Relaxed structures from a DFT study of interstitial H near the interface of amorphous HfO2 on amorphous InGaZnO4

They can include metastable forms and reference structures, such as a clean host or a free molecule. Learned potentials proposed many of the starting structures, and made any amorphous part.

A periodic cell (Ga20HHf40In20O160Zn20, charge +1), relaxed in r2SCAN:
261
Lattice="11 0 0 0 11 0 0 0 26.3517" pbc="T T T"
O 7.855 1.054 0.06
O 6.059 8.406 0.122
In 1.743 9.327 0.227
O 5.198 0.087 0.452
O 4.407 5.73 0.456
Ga 0.893 4.396 0.705
O 3.443 8.273 0.706
In 9.503 2.202 0.865
O 10.381 5.624 0.882
Zn 5.262 2.026 0.987
O 0.227 7.985 1.138
Zn 6.998 7.559 1.638
O 7.631 9.784 1.551
O 7.221 5.474 1.688
In 4.847 9.584 1.827
O 0.756 10.327 1.838
In 1.894 1.077 1.87
In 9.709 9.598 1.858
O 0.844 2.926 2.009
O 1.863 5.446 1.965
Zn 7.295 0.615 2.067
O 3.679 2.172 2.162
Ga 9.032 5.541 2.232
In 3.682 6.613 2.255
O 8.806 7.483 2.342
O 6.654 2.438 2.367
Ga 0.68 6.82 2.509
O 9.284 0.87 2.616
O 9.241 3.686 2.65
Zn 2.882 3.786 2.817
Zn 6.204 4.238 2.791
O 5.389 7.784 2.837
O 3.209 10.494 2.81
O 1.992 7.872 3.215
O 4.518 4.795 3.39
O 5.846 10.9 3.375
Ga 1.614 9.687 3.544
Zn 4.236 0.991 3.689
O 10.474 5.955 3.655
In 0.105 3.865 3.807
Zn 8.132 2.513 3.869
O 10.35 9.324 3.936
O 1.229 0.685 4.085
In 9.128 7.63 4.526
In 10.199 0.41 4.574
O 2 4.055 4.572
O 7.641 6.031 4.626
O 3.74 6.723 4.85
In 5.825 7.234 4.841
Ga 6.852 10.417 4.8
O 7.323 8.705 5.012
O 6.785 3.29 5.107
O 8.174 0.711 5.213
O 10.179 2.634 5.184
O 3.751 1.815 5.373
In 3.794 4.649 5.437
O 2.135 9.534 5.383
Ga 2.974 7.997 5.867
Ga 7.237 4.843 5.971
In 2.047 0.654 6.074
Zn 5.462 2.136 6.072
O 5.953 0.094 6.278
O 5.585 5.578 6.426
O 9.875 7.535 6.504
O 10.978 10.748 6.486
O 4.698 8.415 6.651
Zn 0.375 8.816 6.705
Ga 10.611 3.008 6.932
Ga 7.761 0.968 7.072
O 1.763 7.378 7.087
O 0.117 4.732 7.304
O 8.361 4.9 7.444
Ga 4.878 10.096 7.394
O 3.273 4.247 7.484
Zn 1.876 5.557 7.509
Ga 9.83 6.057 7.541
O 0.987 1.904 7.617
O 6.474 2.202 7.738
O 3.174 10.745 7.715
O 9.187 2.146 7.786
Zn 5.194 6.912 7.872
O 8.477 10.56 8.027
In 10.416 0.338 8.449
O 6.881 7.268 8.727
O 0.663 9.445 8.78
In 7.778 3.466 8.953
O 5.775 10.341 8.95
Zn 2.078 2.269 9.105
Ga 4.28 4.405 9.126
O 3.832 6.251 9.137
In 7.569 9.141 9.187
Ga 2.43 9.939 9.232
O 10.341 6.581 9.293
Zn 5.508 1.29 9.382
O 3.961 2.615 9.572
O 6.036 4.596 9.842
Ga 10.959 8.25 10.011
O 3.673 8.841 10.036
O 2.038 0.397 10.244
O 9.985 0.883 10.399
O 7.053 2.058 10.353
O 9.093 3.925 10.533
O 9.328 8.937 10.497
Ga 9.693 5.638 10.747
In 6.468 6.572 10.661
Ga 3.187 7.085 10.733
O 1.516 2.738 10.949
O 1.404 7.781 11.09
O 6.637 8.855 11.105
Ga 4.969 9.724 11.135
O 5.077 0.541 11.23
In 8.164 0.643 11.332
O 3.065 5.183 11.375
Zn 0.534 0.579 11.543
In 3.34 1.588 11.519
O 8.305 6.438 11.614
Zn 6.414 3.202 11.848
Ga 1.573 4.283 11.86
O 4.785 6.88 11.887
O 10.959 5.153 11.978
In 9.599 3.217 12.504
In 8.661 8.482 12.497
O 4.388 3.142 12.584
O 0.214 9.918 12.557
Ga 4.422 5.206 12.735
O 4.262 9.392 12.824
O 7.772 2.14 12.926
Ga 1.032 8.331 13.008
O 8.18 10.536 13.037
O 6.269 4.742 13.067
O 10.742 1.624 13.151
O 2.571 0.921 13.33
H 4.609 2.723 13.444
O 10.393 7.464 13.409
O 1.974 6.736 13.512
Zn 5.561 8.208 13.527
O 1.345 3.922 13.67
Zn 7.8 5.874 13.768
O 7.316 7.71 13.836
Zn 10.212 10.755 13.94
O 9.383 4.6 14.041
Hf 0.215 5.728 14.19
Zn 3.302 10.28 14.2
Hf 1.404 2.056 14.49
O 4.197 5.498 14.583
Hf 7.406 0.963 14.675
O 1.85 8.882 14.766
O 5.592 2.327 15.015
Hf 2.98 7.132 15.283
O 4.721 8.187 15.336
Hf 5.648 4.319 15.375
O 8.945 10.893 15.434
O 0.628 0.313 15.515
O 8.393 2.374 15.74
O 7.33 5.255 15.706
O 6.048 10.868 15.723
O 2.841 2.597 15.843
O 0.053 2.809 15.908
O 1.641 5.653 15.868
O 10.185 6.029 15.945
O 3.346 10.751 16.088
Hf 9.173 4.276 16.239
Hf 4.494 1.308 16.53
Hf 9.983 1.176 16.606
Hf 1.287 9.74 16.734
Hf 5.816 9.062 16.797
O 7.497 8.083 16.939
O 2.388 7.867 17.149
O 10.792 8.274 17.149
O 5.314 4.294 17.289
Hf 1.75 3.374 17.48
Hf 0.595 6.431 17.488
O 10.868 4.344 17.663
O 10.467 10.621 17.842
O 5.076 7.428 17.918
O 5.833 1.498 18.024
O 8.282 4.629 17.989
Hf 6.749 6.14 18.148
Hf 9.027 8.782 18.151
O 9.314 2.01 18.319
O 3.451 2.305 18.264
O 2.231 10.273 18.363
O 5.088 9.94 18.539
O 1.009 1.983 18.633
O 2.099 5.154 18.573
O 7.945 10.432 18.57
Hf 3.528 8.512 19.026
Hf 5.2 3.242 19.144
O 8.113 7.2 19.201
Hf 9.821 3.808 19.337
O 10.576 6.124 19.338
Hf 9.649 0.445 19.662
Hf 2.541 0.855 19.684
O 5.829 5.297 19.676
O 1.645 7.776 19.689
Hf 6.292 0.273 19.759
O 9.966 8.942 19.987
O 6.822 2.513 20.155
O 4.538 1.287 20.366
Hf 1.381 5.775 20.402
O 0.496 0.189 20.62
O 8.627 4.802 20.571
O 2.977 9.935 20.621
O 0.425 4.038 20.735
O 4.251 7.604 20.665
O 9.671 2.227 20.785
O 4.154 3.846 20.791
O 8.092 0.194 20.938
Hf 9.254 6.719 20.933
Hf 0.784 9.137 21.052
O 2.257 2.011 21.381
O 5.97 9.941 21.447
Hf 4.669 5.731 21.597
Hf 7.513 3.542 21.733
O 0.162 7.037 21.763
Hf 0.371 2.243 21.885
O 7.884 7.851 21.858
O 2.549 5.943 22.007
Hf 4.11 2.346 22.321
O 6.514 5.219 22.277
Hf 4.171 9.232 22.262
Hf 7.884 9.8 22.406
O 2.073 8.7 22.611
O 10.066 9.566 22.577
O 4.015 0.23 22.839
O 6.143 2.421 22.868
O 8.966 5.695 22.888
O 5.087 7.401 23.099
O 4.154 4.301 23.217
O 8.676 2.939 23.278
O 0.607 0.829 23.46
O 0.387 3.411 23.526
Hf 1.533 6.977 23.473
Hf 7.244 6.744 23.56
O 8.514 0.136 24.017
O 7.258 8.772 24.128
O 3.253 2.13 24.291
Hf 9.69 4.439 24.358
Hf 10.39 10.438 24.381
O 6.118 0.305 24.547
O 3.945 9.273 24.531
Hf 7.28 2.01 24.587
O 0.094 6.037 24.618
O 2.955 6.352 24.721
Hf 4.119 0.253 24.864
O 5.887 5.839 24.879
O 0.608 8.642 24.895
Hf 1.201 2.087 25.006
Hf 4.028 4.363 25.187
O 8.476 6.353 25.291
Hf 4.581 7.427 25.339
O 5.582 3.05 25.709
O 8.26 3.597 25.659
Hf 7.257 10.035 25.797
O 10.782 0.841 25.926
O 10.762 3.374 25.94
Hf 10.154 7.293 25.884
O 9.299 9.27 25.922
O 2.277 3.713 26.009
O 2.374 0.401 26.105
Zn 6.931 4.915 26.221

A periodic cell (Ga20HHf40In20O160Zn20, charge -1), relaxed in r2SCAN:
261
Lattice="11 0 0 0 11 0 0 0 26.3517" pbc="T T T"
O 7.882 1.056 0.056
O 6.061 8.403 0.105
In 1.724 9.315 0.24
O 4.374 5.723 0.434
O 5.194 0.086 0.453
Ga 0.863 4.346 0.706
O 3.443 8.274 0.662
In 9.544 2.162 0.902
O 10.377 5.604 0.905
Zn 5.248 2.026 0.992
O 0.208 7.972 1.108
O 7.642 9.789 1.531
Zn 6.989 7.502 1.596
O 7.182 5.432 1.68
In 4.848 9.57 1.808
O 0.743 10.3 1.847
In 1.885 1.034 1.919
In 9.704 9.561 1.871
O 0.748 2.833 1.965
O 1.848 5.369 1.964
Zn 7.28 0.61 2.065
O 3.667 2.135 2.183
In 3.64 6.612 2.219
O 6.636 2.434 2.341
Ga 8.98 5.516 2.271
O 8.804 7.465 2.29
Ga 0.646 6.763 2.45
O 9.227 3.661 2.646
O 9.266 0.868 2.662
Zn 2.949 3.772 2.832
O 5.37 7.759 2.777
O 3.21 10.438 2.823
Zn 6.205 4.217 2.907
O 1.975 7.835 3.09
O 4.497 4.874 3.411
O 5.854 10.865 3.371
O 10.479 5.927 3.643
Ga 1.633 9.607 3.595
Zn 4.232 0.931 3.718
In 0.101 3.831 3.784
Zn 8.158 2.438 3.859
O 10.352 9.286 3.929
O 1.253 0.6 4.107
O 7.705 5.948 4.45
O 2.002 3.959 4.528
In 9.151 7.58 4.521
In 10.22 0.37 4.611
In 5.783 7.21 4.755
Ga 6.841 10.339 4.802
O 3.634 6.837 4.887
O 7.323 8.622 4.941
O 6.781 3.228 5.036
O 8.182 0.615 5.222
O 10.214 2.614 5.195
O 3.766 1.71 5.405
O 2.126 9.419 5.443
In 3.63 4.82 5.477
Ga 7.287 4.799 5.849
In 2.065 0.589 6.12
Zn 5.471 2.076 6.084
O 5.641 5.616 6.144
Ga 3.03 7.973 6.163
O 5.957 10.937 6.299
O 9.962 7.516 6.461
O 0 10.732 6.505
O 4.798 8.308 6.793
Zn 0.421 8.797 6.79
Ga 10.643 3.056 6.945
Ga 7.771 0.827 7.077
O 8.538 4.814 7.194
O 1.82 7.428 7.413
O 3.223 4.517 7.484
O 0.16 4.739 7.471
Ga 4.911 10.004 7.503
O 1.02 1.914 7.615
Ga 9.856 6.075 7.552
O 6.5 2.015 7.7
O 9.22 2.105 7.746
O 3.186 10.658 7.731
Zn 5.655 6.66 7.807
O 8.524 10.493 8.075
Zn 1.766 5.637 8.216
In 10.433 0.381 8.464
O 6.171 4.614 8.575
In 7.829 3.428 8.798
O 7.208 7.232 8.785
Ga 4.401 4.427 8.927
O 0.602 9.537 8.854
O 5.782 10.356 9.068
Zn 2.019 2.333 9.173
O 10.231 6.693 9.325
In 7.576 9.15 9.314
Ga 2.384 9.996 9.295
Zn 5.51 1.366 9.416
O 4.454 6.32 9.386
O 3.955 2.711 9.532
O 3.638 8.872 10.022
Ga 10.888 8.338 10.091
O 2.143 5.548 10.188
O 2.13 0.5 10.278
O 7.092 2.115 10.315
O 10.047 0.96 10.415
O 8.915 4.018 10.589
In 6.29 6.564 10.622
Ga 3.115 7.116 10.607
O 9.277 9.044 10.642
Ga 9.561 5.734 10.776
O 1.343 2.797 10.958
H 6.041 4.695 10.973
O 1.367 8.009 11.133
Ga 4.907 9.838 11.106
O 6.467 8.753 11.152
O 5.026 0.672 11.26
In 8.242 0.759 11.35
Zn 0.622 0.667 11.562
In 3.393 1.892 11.567
Ga 1.658 4.469 11.659
O 8.167 6.487 11.689
Zn 6.87 3.5 11.792
O 10.894 5.227 11.953
O 4.493 6.797 12.008
O 3.453 3.955 12.183
In 9.842 3.311 12.488
In 8.524 8.495 12.572
O 0.264 10.027 12.601
O 4.207 9.477 12.794
O 7.913 2.24 12.916
Ga 4.484 5.215 12.928
Ga 1.004 8.386 12.996
O 8.031 10.583 13.011
O 10.742 1.615 13.204
O 2.628 1.074 13.326
O 6.2 4.574 13.379
O 10.341 7.548 13.425
O 1.935 6.724 13.475
Zn 5.449 8.232 13.461
O 1.114 3.962 13.614
Zn 7.735 5.888 13.854
O 7.181 7.708 13.915
Zn 10.208 10.78 13.94
O 9.314 4.65 14.062
Zn 3.242 10.368 14.148
Hf 0.159 5.777 14.167
Hf 1.401 2.162 14.467
Hf 7.383 1.012 14.64
O 4.181 5.503 14.77
O 1.827 8.896 14.752
O 5.623 2.285 15.103
Hf 2.949 7.144 15.265
O 4.675 8.215 15.319
O 8.931 10.916 15.391
O 0.648 0.356 15.525
Hf 5.63 4.269 15.453
O 8.392 2.392 15.745
O 6.068 10.852 15.731
O 2.848 2.639 15.862
O 0.057 2.822 15.947
O 7.283 5.289 15.854
O 1.596 5.682 15.85
O 10.152 6.051 15.973
O 3.324 10.755 16.06
Hf 9.166 4.291 16.252
Hf 4.499 1.278 16.54
Hf 9.978 1.178 16.578
Hf 5.822 9.041 16.749
Hf 1.297 9.768 16.707
O 7.51 8.08 16.925
O 2.392 7.87 17.144
O 10.801 8.287 17.144
O 5.322 4.281 17.394
Hf 1.747 3.367 17.495
Hf 0.592 6.442 17.478
O 10.875 4.355 17.678
O 10.47 10.625 17.821
O 5.09 7.405 17.908
O 5.837 1.474 18.047
O 8.303 4.585 18.035
Hf 6.742 6.097 18.127
Hf 9.027 8.763 18.135
O 9.321 1.988 18.316
O 3.449 2.273 18.276
O 2.242 10.277 18.353
O 5.093 9.923 18.508
O 2.11 5.151 18.57
O 7.955 10.416 18.568
O 1.008 2.003 18.687
Hf 3.541 8.502 19
Hf 5.2 3.216 19.171
O 8.126 7.175 19.182
Hf 9.831 3.777 19.331
O 10.588 6.131 19.345
Hf 9.664 0.422 19.647
Hf 6.303 0.253 19.743
Hf 2.547 0.845 19.687
O 5.85 5.288 19.716
O 1.655 7.771 19.683
O 9.972 8.944 19.976
O 6.835 2.495 20.169
O 4.548 1.272 20.381
Hf 1.387 5.765 20.391
O 0.511 0.167 20.616
O 8.655 4.778 20.588
O 4.258 7.595 20.649
O 2.99 9.921 20.612
O 9.69 2.197 20.777
O 4.143 3.836 20.799
O 0.433 4.035 20.75
O 8.099 0.176 20.928
Hf 9.255 6.702 20.917
Hf 0.794 9.122 21.035
O 2.265 1.991 21.395
O 5.975 9.922 21.437
Hf 4.679 5.725 21.585
Hf 7.516 3.536 21.733
O 0.161 7.032 21.76
O 7.885 7.833 21.849
Hf 0.378 2.234 21.883
O 2.553 5.945 21.998
Hf 4.177 9.221 22.248
Hf 4.114 2.332 22.327
O 6.515 5.203 22.295
Hf 7.892 9.781 22.391
O 2.075 8.694 22.604
O 10.061 9.55 22.57
O 4.024 0.22 22.838
O 6.149 2.416 22.879
O 8.966 5.684 22.888
O 5.088 7.386 23.084
O 4.149 4.288 23.217
O 8.701 2.908 23.251
O 0.609 0.809 23.456
O 0.399 3.393 23.527
Hf 1.523 6.972 23.462
Hf 7.247 6.73 23.564
O 8.513 0.124 24.009
O 7.254 8.766 24.115
O 3.252 2.111 24.295
Hf 9.686 4.42 24.343
Hf 10.393 10.413 24.373
O 3.961 9.262 24.505
O 6.119 0.305 24.558
Hf 7.306 1.994 24.576
O 0.092 6.018 24.616
O 2.948 6.343 24.703
Hf 4.12 0.236 24.866
O 5.885 5.837 24.882
O 0.607 8.625 24.881
Hf 1.197 2.057 25.009
Hf 4.003 4.353 25.182
O 8.466 6.35 25.286
Hf 4.578 7.418 25.32
O 8.234 3.605 25.606
O 5.566 3.061 25.721
Hf 7.269 10.027 25.789
O 10.786 0.805 25.92
O 10.734 3.345 25.921
Hf 10.139 7.271 25.875
O 9.296 9.252 25.897
O 2.256 3.688 26.006
O 2.377 0.38 26.109
Zn 6.866 4.844 26.235

A periodic cell (Ga20HHf40In20O160Zn20, charge +1), relaxed in r2SCAN:
261
Lattice="11 0 0 0 11 0 0 0 26.3517" pbc="T T T"
O 7.887 1.038 0.035
O 6.063 8.405 0.071
In 1.718 9.338 0.216
O 4.382 5.717 0.42
O 5.181 0.099 0.469
Ga 0.88 4.349 0.712
O 3.434 8.284 0.655
In 9.528 2.171 0.871
O 10.396 5.621 0.881
Zn 5.223 2.038 0.978
O 0.206 7.986 1.11
O 7.628 9.782 1.518
Zn 6.981 7.505 1.56
O 7.184 5.435 1.666
In 4.84 9.576 1.812
In 9.695 9.568 1.845
O 0.742 10.313 1.846
In 1.887 1.057 1.905
O 0.765 2.858 1.986
O 1.847 5.375 1.989
Zn 7.25 0.595 2.054
O 3.663 2.172 2.203
Ga 8.998 5.526 2.216
In 3.631 6.618 2.169
O 6.617 2.431 2.334
O 8.779 7.466 2.303
Ga 0.648 6.784 2.46
O 9.236 0.892 2.649
O 9.235 3.682 2.618
O 5.358 7.752 2.757
O 3.201 10.455 2.828
Zn 2.959 3.797 2.902
Zn 6.177 4.222 2.859
O 1.987 7.833 3.131
O 5.849 10.861 3.42
O 4.518 4.923 3.475
O 10.461 5.947 3.637
Ga 1.619 9.623 3.571
Zn 4.232 0.943 3.701
Zn 8.147 2.461 3.793
In 0.105 3.863 3.781
O 10.317 9.306 3.919
O 1.217 0.625 4.094
O 7.67 5.979 4.518
In 9.112 7.614 4.508
In 10.179 0.39 4.579
O 1.999 4.008 4.594
In 5.792 7.143 4.706
Ga 6.811 10.366 4.88
O 6.797 3.262 5.008
O 3.69 6.855 5.005
O 7.261 8.634 5.011
O 8.157 0.66 5.235
O 10.194 2.649 5.184
O 3.744 1.72 5.392
O 2.056 9.448 5.448
In 3.639 4.83 5.565
Ga 7.273 4.801 5.877
Zn 5.443 2.18 5.999
In 2.01 0.636 6.078
Ga 3.009 8.049 6.173
O 5.644 5.584 6.318
O 5.981 0.089 6.398
O 9.908 7.542 6.468
O 10.931 10.757 6.496
Zn 0.383 8.818 6.742
O 4.735 8.52 6.811
Ga 10.63 3.077 6.923
Ga 7.742 1.017 7.059
O 0.074 4.786 7.413
O 8.342 4.906 7.383
O 1.807 7.458 7.423
Ga 4.849 10.188 7.546
O 0.989 1.938 7.597
O 3.266 4.461 7.592
Ga 9.761 6.117 7.572
O 6.473 2.316 7.655
Zn 5.579 6.971 7.697
O 3.112 10.782 7.732
O 9.187 2.192 7.759
Zn 1.738 5.625 8.079
O 8.403 10.657 8.12
In 10.383 0.413 8.431
O 7.207 7.282 8.67
O 0.584 9.576 8.847
In 7.808 3.494 8.923
Zn 2.019 2.318 9.13
O 4.506 6.467 9.222
O 5.628 10.543 9.191
Zn 5.503 1.522 9.267
Ga 4.203 4.564 9.252
O 10.248 6.679 9.321
In 7.59 9.188 9.254
Ga 2.351 10.033 9.266
O 3.95 2.666 9.583
O 6.087 4.497 9.974
O 3.613 8.924 10.005
O 2.398 5.403 10.075
Ga 10.902 8.332 10.052
O 2.187 0.492 10.332
O 7.09 1.977 10.277
O 10.084 0.96 10.398
In 6.321 6.604 10.547
Ga 3.146 7.139 10.507
O 8.991 3.974 10.608
O 9.288 9.046 10.592
Ga 9.616 5.703 10.778
O 1.35 2.813 10.905
O 6.505 8.767 11.031
Ga 4.949 9.789 11.03
O 1.393 7.898 11.053
In 8.296 0.689 11.341
Zn 0.628 0.589 11.544
O 5.091 0.693 11.637
In 3.319 1.939 11.567
Ga 1.694 4.468 11.624
O 8.175 6.457 11.612
Zn 6.774 3.385 11.7
O 4.524 6.786 11.83
O 10.996 5.24 11.896
O 3.48 3.988 12.141
In 9.885 3.238 12.461
In 8.614 8.469 12.544
O 0.265 9.927 12.542
H 4.997 0.395 12.56
O 4.381 9.535 12.817
O 7.938 2.189 12.87
Ga 4.457 5.304 12.882
Ga 1.061 8.303 12.944
O 7.94 10.51 12.965
O 6.176 4.571 13.114
O 10.801 1.541 13.163
O 2.687 1.042 13.328
O 2.04 6.689 13.426
O 10.402 7.483 13.372
O 1.153 3.9 13.576
Zn 7.766 5.805 13.712
Zn 5.622 8.423 13.682
O 7.276 7.651 13.851
O 9.4 4.612 13.976
Zn 10.319 10.713 13.962
Hf 0.245 5.727 14.137
Zn 3.252 10.313 14.176
Hf 1.432 2.119 14.478
Hf 7.397 0.962 14.595
O 4.287 5.564 14.714
O 1.878 8.868 14.697
O 5.62 2.252 15.027
Hf 3.037 7.178 15.272
O 8.948 10.871 15.319
Hf 5.66 4.23 15.382
O 4.745 8.283 15.429
O 0.636 0.31 15.498
O 7.353 5.154 15.638
O 8.405 2.344 15.702
O 6.055 10.826 15.687
O 2.867 2.643 15.846
O 1.667 5.693 15.806
O 0.063 2.788 15.914
O 10.21 5.993 15.914
O 3.254 10.787 16.063
Hf 9.194 4.256 16.178
Hf 4.513 1.247 16.513
Hf 9.953 1.154 16.541
Hf 1.295 9.732 16.703
O 7.551 7.815 16.887
Hf 6.004 9.091 16.937
O 2.417 7.864 17.13
O 10.811 8.242 17.093
O 5.384 4.302 17.317
Hf 0.614 6.404 17.435
Hf 1.757 3.324 17.498
O 10.888 4.317 17.665
O 10.362 10.574 17.763
O 5.872 1.502 18
O 8.312 4.584 17.951
O 5.162 7.482 17.989
Hf 6.778 6.091 18.118
Hf 9.014 8.669 18.1
O 9.296 1.92 18.297
O 3.464 2.264 18.261
O 7.566 10.086 18.255
O 2.141 10.246 18.375
O 2.121 5.126 18.543
O 4.933 10.028 18.491
O 0.992 1.93 18.651
Hf 3.541 8.504 19.002
Hf 5.227 3.229 19.143
O 8.138 7.149 19.227
Hf 9.815 3.711 19.288
O 10.594 6.16 19.306
Hf 9.839 0.376 19.639
Hf 6.294 0.248 19.666
Hf 2.588 0.818 19.683
O 5.846 5.282 19.69
O 1.675 7.754 19.677
O 10.002 9.068 19.891
O 6.847 2.502 20.16
O 4.575 1.27 20.358
Hf 1.384 5.754 20.357
O 8.654 4.727 20.536
O 0.6 0.169 20.645
O 3.009 9.915 20.605
O 8.143 0.046 20.674
O 0.411 4.03 20.701
O 4.27 7.602 20.658
O 9.743 2.138 20.759
O 4.169 3.83 20.776
Hf 9.263 6.626 20.924
Hf 0.821 9.102 21.024
O 2.291 2.015 21.355
O 6 9.948 21.423
Hf 4.676 5.725 21.562
Hf 7.499 3.556 21.737
O 0.16 7.038 21.733
O 7.937 7.828 21.835
Hf 0.411 2.25 21.877
O 2.545 5.924 21.97
Hf 4.2 9.227 22.245
Hf 4.13 2.335 22.309
O 6.515 5.231 22.27
Hf 7.916 9.781 22.316
O 10.092 9.58 22.518
O 2.097 8.679 22.59
O 4.029 0.228 22.828
O 6.158 2.414 22.873
O 8.957 5.645 22.856
O 5.102 7.402 23.088
O 8.705 2.916 23.235
O 4.16 4.291 23.194
O 0.629 0.823 23.447
Hf 1.536 6.957 23.437
O 0.41 3.41 23.519
Hf 7.252 6.747 23.555
O 8.516 0.146 23.936
O 7.284 8.789 24.065
O 3.264 2.128 24.285
Hf 9.695 4.419 24.338
Hf 10.392 10.431 24.337
O 3.96 9.272 24.501
O 6.118 0.309 24.564
Hf 7.321 1.985 24.561
O 0.094 6.026 24.585
O 2.954 6.333 24.686
Hf 4.122 0.246 24.856
O 5.898 5.843 24.87
O 0.608 8.639 24.863
Hf 1.205 2.066 25.005
Hf 4.003 4.346 25.159
O 8.487 6.362 25.256
Hf 4.577 7.419 25.299
O 8.249 3.594 25.609
O 5.573 3.072 25.717
Hf 10.159 7.286 25.848
Hf 7.271 10.02 25.762
O 10.784 0.81 25.9
O 10.749 3.352 25.922
O 9.298 9.267 25.876
O 2.266 3.692 26.007
O 2.379 0.402 26.11
Zn 6.855 4.823 26.22
